Relaxed structures: Fm-3m SrO(100) on P-3m1 CaMg2N2(0001)

5 cells of SrO(100) on 6 of CaMg2N2(0001), with [011] along [11-20]; the film is strained by +0.6% and −3.2% in the plane and +0.9% along its normal. The learned potential PET-MAD placed the film on the substrate, for up to three pairs of terminations. DFT then relaxed up to 6 Å on each side of the interface, with the rest of the substrate held and the rest of the film rigid, and the same atoms of each slab alone.

The interface (18 Ca, 36 Mg, 36 N, 35 O and 35 Sr atoms), relaxed in r2SCAN+rVV10:
160
Lattice="3.5231 0 0 0 18.3068 0 0 0 48" pbc="T T F"
Mg 1.762 1.019 6.811
Mg 0 4.07 6.811
Mg 1.762 7.121 6.811
Mg 0 10.172 6.811
Mg 1.762 13.223 6.811
Mg 0 16.274 6.811
N 0.001 2.035 7.403
N 1.762 5.086 7.403
N 0.001 8.137 7.403
N 1.762 11.188 7.403
N 0.001 14.239 7.403
N 1.762 17.291 7.403
Ca 0.007 0.004 9.005
Ca 1.768 3.055 9.005
Ca 0.007 6.106 9.005
Ca 1.768 9.157 9.005
Ca 0.007 12.209 9.005
Ca 1.768 15.26 9.005
N 1.763 1.017 10.63
N 0.001 4.068 10.63
N 1.763 7.119 10.63
N 0.001 10.17 10.63
N 1.763 13.221 10.63
N 0.001 16.272 10.63
Mg 0.001 2.034 11.176
Mg 1.762 5.085 11.176
Mg 0.001 8.136 11.176
Mg 1.762 11.188 11.176
Mg 0.001 14.239 11.176
Mg 1.762 17.29 11.176
Mg 1.762 1.017 12.865
Mg 0 4.068 12.865
Mg 1.762 7.119 12.865
Mg 0 10.171 12.865
Mg 1.762 13.222 12.865
Mg 0 16.273 12.865
N 0 2.034 13.423
N 1.762 5.085 13.423
N 0 8.136 13.423
N 1.762 11.188 13.423
N 0 14.239 13.423
N 1.762 17.29 13.423
Ca 0 0 15.04
Ca 1.762 3.051 15.04
Ca 0 6.102 15.04
Ca 1.762 9.153 15.04
Ca 0 12.204 15.04
Ca 1.762 15.256 15.04
N 1.762 1.017 16.656
N 0 4.068 16.656
N 1.762 7.119 16.656
N 0 10.171 16.656
N 1.762 13.222 16.656
N 0 16.273 16.656
Mg 0 2.034 17.215
Mg 1.762 5.085 17.215
Mg 0 8.136 17.215
Mg 1.762 11.188 17.215
Mg 0 14.239 17.215
Mg 1.762 17.29 17.215
Mg 3.516 4.087 18.834
Mg 1.78 0.978 18.869
Mg 1.76 7.163 18.867
Mg 3.511 10.181 18.993
Mg 1.781 13.218 19.015
Mg 3.51 16.243 18.954
N 0.01 2.02 19.402
N 1.753 5.09 19.376
N 3.522 8.13 19.451
N 1.758 17.288 19.511
N 1.753 11.19 19.569
N 0.016 14.249 19.579
Ca 1.731 3.043 20.834
Ca 3.518 6.135 20.905
Ca 0.117 18.283 21.087
Ca 1.702 9.079 21.239
Ca 0.096 12.204 21.279
Ca 1.668 15.293 21.253
N 0.02 4.104 22.311
N 1.61 6.966 22.56
N 1.681 1.205 22.656
Mg 1.791 4.974 22.849
N 0.209 9.929 22.949
N 1.62 13.165 22.947
N 0.175 16.413 22.908
Mg 3.417 2.233 22.986
Mg 3.317 7.748 23.386
Mg 2.083 11.03 23.531
Mg 3.216 14.379 23.549
Mg 2.091 17.652 23.474
O 2.861 7.322 25.609
Sr 0.944 9.173 25.649
O 2.555 18.128 25.632
Sr 1.027 1.748 25.695
Sr 0.921 5.414 25.691
O 2.571 10.987 25.718
Sr 0.939 12.764 25.69
O 2.747 14.54 25.692
Sr 0.808 16.349 25.702
O 2.711 3.559 25.804
O 0.937 1.733 28.243
O 0.943 5.447 28.214
Sr 2.705 7.285 28.221
O 0.933 9.101 28.248
Sr 2.708 3.589 28.267
Sr 2.69 10.931 28.262
O 0.925 12.759 28.286
Sr 2.677 14.565 28.276
O 0.91 16.398 28.273
Sr 2.679 18.216 28.252
Sr 0.93 1.763 30.843
O 2.692 3.593 30.843
Sr 0.93 5.424 30.843
O 2.692 7.255 30.843
Sr 0.93 9.085 30.843
O 2.692 10.916 30.843
Sr 0.93 12.747 30.843
O 2.692 14.577 30.843
Sr 0.93 16.408 30.843
O 2.692 18.239 30.843
O 0.93 1.763 33.441
Sr 2.692 3.593 33.441
O 0.93 5.424 33.441
Sr 2.692 7.255 33.441
O 0.93 9.085 33.441
Sr 2.692 10.916 33.441
O 0.93 12.747 33.441
Sr 2.692 14.577 33.441
O 0.93 16.408 33.441
Sr 2.692 18.239 33.441
Sr 0.93 1.763 36.037
O 2.692 3.593 36.037
Sr 0.93 5.424 36.037
O 2.692 7.255 36.037
Sr 0.93 9.085 36.037
O 2.692 10.916 36.037
Sr 0.93 12.747 36.037
O 2.692 14.577 36.037
Sr 0.93 16.408 36.037
O 2.692 18.239 36.037
O 0.929 1.764 38.63
Sr 2.692 3.594 38.634
O 0.929 5.425 38.63
Sr 2.692 7.256 38.634
O 0.929 9.086 38.63
Sr 2.692 10.917 38.634
O 0.929 12.748 38.63
Sr 2.692 14.578 38.634
O 0.929 16.409 38.63
Sr 2.692 18.24 38.634
O 2.69 3.589 41.127
O 2.69 7.251 41.127
O 2.69 10.912 41.127
O 2.69 14.573 41.127
O 2.69 18.235 41.127
Sr 0.93 1.762 41.206
Sr 0.93 5.423 41.206
Sr 0.93 9.085 41.206
Sr 0.93 12.746 41.206
Sr 0.93 16.407 41.206

The strained slab of Fm-3m SrO(100) alone (35 O and 35 Sr atoms), relaxed in r2SCAN+rVV10:
70
Lattice="3.5231 0 0 0 18.3068 0 0 0 28.8" pbc="T T F"
Sr 0.936 1.757 6.653
O 2.697 3.586 6.715
Sr 0.936 5.418 6.653
O 2.697 7.248 6.715
Sr 0.936 9.079 6.653
O 2.697 10.909 6.715
Sr 0.936 12.741 6.653
O 2.697 14.57 6.715
Sr 0.936 16.402 6.653
O 2.697 18.232 6.715
O 0.936 1.757 9.191
Sr 2.697 3.588 9.218
O 0.936 5.418 9.191
Sr 2.697 7.249 9.218
O 0.936 9.08 9.191
Sr 2.697 10.911 9.218
O 0.936 12.741 9.191
Sr 2.697 14.572 9.218
O 0.936 16.403 9.191
Sr 2.697 18.233 9.218
Sr 0.936 1.757 11.803
O 2.698 3.588 11.803
Sr 0.936 5.419 11.803
O 2.698 7.249 11.803
Sr 0.936 9.08 11.803
O 2.698 10.911 11.803
Sr 0.936 12.741 11.803
O 2.698 14.572 11.803
Sr 0.936 16.403 11.803
O 2.698 18.233 11.803
O 0.936 1.757 14.4
Sr 2.698 3.588 14.4
O 0.936 5.419 14.4
Sr 2.698 7.249 14.4
O 0.936 9.08 14.4
Sr 2.698 10.911 14.4
O 0.936 12.741 14.4
Sr 2.698 14.572 14.4
O 0.936 16.403 14.4
Sr 2.698 18.233 14.4
Sr 0.936 1.757 16.997
O 2.698 3.588 16.997
Sr 0.936 5.419 16.997
O 2.698 7.249 16.997
Sr 0.936 9.08 16.997
O 2.698 10.911 16.997
Sr 0.936 12.741 16.997
O 2.698 14.572 16.997
Sr 0.936 16.403 16.997
O 2.698 18.233 16.997
O 0.936 1.758 19.59
Sr 2.699 3.589 19.593
O 0.936 5.42 19.59
Sr 2.699 7.25 19.593
O 0.936 9.081 19.59
Sr 2.699 10.912 19.593
O 0.936 12.742 19.59
Sr 2.699 14.573 19.593
O 0.936 16.404 19.59
Sr 2.699 18.235 19.593
O 2.697 3.584 22.087
O 2.697 7.245 22.087
O 2.697 10.907 22.087
O 2.697 14.568 22.087
O 2.697 18.23 22.087
Sr 0.936 1.757 22.165
Sr 0.936 5.418 22.165
Sr 0.936 9.08 22.165
Sr 0.936 12.741 22.165
Sr 0.936 16.402 22.165
